Relaxed point defects in Li4GaAl3O8 (R-3m)

Each is one defect in a periodic cell, named by the atoms that it adds and removes. Nearby atoms may have rearranged, and its site needn't be the most stable one. Unless it was free, the lattice is the bulk crystal's, which may come from another functional.

One Al vacancy (Al23Ga8Li32O64, net moment 3 μB), relaxed in r2SCAN:
127
Lattice="5.6531 9.7915 0 0 -19.583 0 0 6.5277 -9.4871" pbc="T T T"
Li 0.059 1.598 -9.462
Li 5.594 1.598 -9.462
Li 2.827 6.519 -9.474
Li 1.422 8.973 -9.478
Li 4.231 8.973 -9.478
Li 2.827 -3.163 -9.446
O 1.447 -8.957 -8.151
O 2.827 -6.569 -8.169
O 1.378 -4.051 -8.155
O 4.275 -4.051 -8.155
O 1.453 0.835 -8.152
O 4.2 0.835 -8.152
O 4.206 10.626 -8.151
O 0.002 -1.674 -8.147
O 5.651 -1.674 -8.147
O 2.827 -1.627 -8.139
O 2.827 3.218 -8.147
O 0.004 3.261 -8.14
O 5.649 3.261 -8.14
O 1.378 5.733 -8.14
O 4.275 5.733 -8.14
O 2.827 8.154 -8.127
Al 1.413 -12.24 -7.103
Ga 0.002 -9.792 -7.115
Al 1.413 -7.343 -7.128
Al 0 -4.896 -7.115
Ga 2.827 -4.894 -7.13
Al 1.412 -2.448 -7.113
Al 4.241 -2.448 -7.113
Al 2.827 0 -7.115
Al 1.412 2.448 -7.117
Al 4.241 2.448 -7.117
Al 0 4.896 -7.115
Ga 2.827 4.894 -7.101
Al 4.24 7.343 -7.103
Al 2.827 9.792 -7.115
Ga 5.651 9.792 -7.115
Al 4.24 12.24 -7.128
O 1.447 -10.626 -6.08
O 2.827 -8.154 -6.103
O 1.378 -5.733 -6.091
O 4.275 -5.733 -6.091
O 0.004 -3.261 -6.091
O 5.649 -3.261 -6.091
O 2.827 -3.218 -6.084
O 1.453 -0.835 -6.079
O 4.2 -0.835 -6.079
O 2.827 1.627 -6.091
O 0.002 1.674 -6.084
O 5.651 1.674 -6.084
O 1.378 4.051 -6.076
O 4.275 4.051 -6.076
O 2.827 6.569 -6.062
O 4.206 8.957 -6.08
Li 1.422 -8.973 -4.753
Li 4.231 -8.973 -4.753
Li 2.827 -6.519 -4.756
Li 0.059 -1.598 -4.769
Li 5.594 -1.598 -4.769
Li 2.827 3.163 -4.784
Li 0.006 -16.305 -4.744
Li 1.459 -13.818 -4.665
Li 2.827 -11.463 -4.682
Li 1.402 -4.075 -4.74
Li 4.251 -4.075 -4.74
Li 2.827 -1.636 -4.738
Li 1.408 0.811 -4.738
Li 4.245 0.811 -4.738
Li 5.647 3.278 -4.744
Li 4.194 5.765 -4.665
O 1.357 -12.131 -3.465
O 4.296 7.452 -3.465
O 0.008 -14.732 -3.409
O 2.827 -9.812 -3.431
O 1.372 -7.317 -3.412
O 4.281 -7.317 -3.412
O 2.827 -4.893 -3.4
O 1.449 -2.425 -3.404
O 4.204 -2.425 -3.404
O 0.013 0.016 -3.398
O 2.827 -0.045 -3.4
O 5.64 0.016 -3.398
O 1.383 2.468 -3.403
O 4.27 2.468 -3.403
O 2.827 4.78 -3.395
O 5.646 4.851 -3.409
Ga 0.052 -13.055 -2.372
Al 1.412 -10.606 -2.399
Al 0 -8.16 -2.372
Ga 2.827 -8.153 -2.387
Al 1.412 -5.705 -2.379
Al 4.241 -5.705 -2.379
Al 2.827 -3.264 -2.372
Al 1.412 -0.823 -2.364
Al 4.241 -0.823 -2.364
Al 0 1.632 -2.372
Ga 2.827 1.625 -2.357
Ga 5.601 6.528 -2.372
Al 4.241 8.977 -2.399
Al 1.412 -15.505 -2.345
Al 4.241 4.078 -2.345
O 1.357 -13.98 -1.278
O 0.008 -11.379 -1.335
O 2.827 -11.307 -1.349
O 1.383 -8.996 -1.341
O 4.27 -8.996 -1.341
O 0.013 -6.544 -1.345
O 2.827 -6.483 -1.344
O 5.64 -6.544 -1.345
O 1.449 -4.103 -1.34
O 4.204 -4.103 -1.34
O 2.827 -1.634 -1.344
O 1.372 0.789 -1.331
O 4.281 0.789 -1.331
O 2.827 3.284 -1.312
O 4.296 5.603 -1.278
O 5.646 8.204 -1.335
Li 1.459 -12.293 -0.079
Li 2.827 4.935 -0.062
Li 4.194 7.29 -0.079
Li 0.006 -9.806 0
Li 1.408 -7.339 -0.005
Li 4.245 -7.339 -0.005
Li 2.827 -4.891 -0.006
Li 1.402 -2.452 -0.003
Li 4.251 -2.452 -0.003
Li 5.647 9.777 0
